Relaxed surfaces of CaZn2P2 (P-3m1)

Miller indices refer to the conventional cell with roughly a = 4.0 Å, c = 6.9 Å. A slab's termination, or an adsorbate's site, needn't be the most stable one. Unless it was free, the lattice is the bulk crystal's, which may come from another functional.

A (0001) slab (2 Ca, 4 P and 4 Zn atoms), relaxed in r2SCAN:
10
Lattice="4.0137 0 0 -2.0069 3.476 0 0 0 26.829" pbc="T T F"
Zn 0 2.317 7.748
P 2.007 1.159 8.111
Ca 0 0 10.013
P 0 2.317 11.799
Zn 2.007 1.159 12.508
Zn 0 2.317 14.321
P 2.007 1.159 15.03
Ca 0 0 16.817
P 0 2.317 18.718
Zn 2.007 1.159 19.081

A (01-11) slab (5 Ca, 10 P and 10 Zn atoms), relaxed in r2SCAN:
25
Lattice="4.0137 0 0 -2.0069 7.6472 0 0 0 29.2611" pbc="T T F"
Zn 2.007 4.363 8.009
P 0 5.567 8.154
Ca 2.007 7.639 8.44
P 2.007 2.1 8.586
Zn 0 3.129 9.456
Zn 0 5.931 10.563
P 2.007 7.099 11.298
Ca 2.007 1.575 11.537
P 0 3.715 11.774
Zn 2.007 4.871 12.469
Zn 2.007 7.524 13.69
P 2.007 1.029 14.409
Ca 0 3.16 14.631
P 2.007 5.291 14.852
Zn 0 6.443 15.571
Zn 2.007 1.449 16.792
P 0 2.605 17.487
Ca 2.007 4.745 17.724
P 0 6.868 17.963
Zn 0 0.389 18.698
Zn 0 3.191 19.805
P 2.007 4.22 20.675
Ca 0 6.328 20.821
P 0 0.753 21.107
Zn 2.007 1.957 21.252
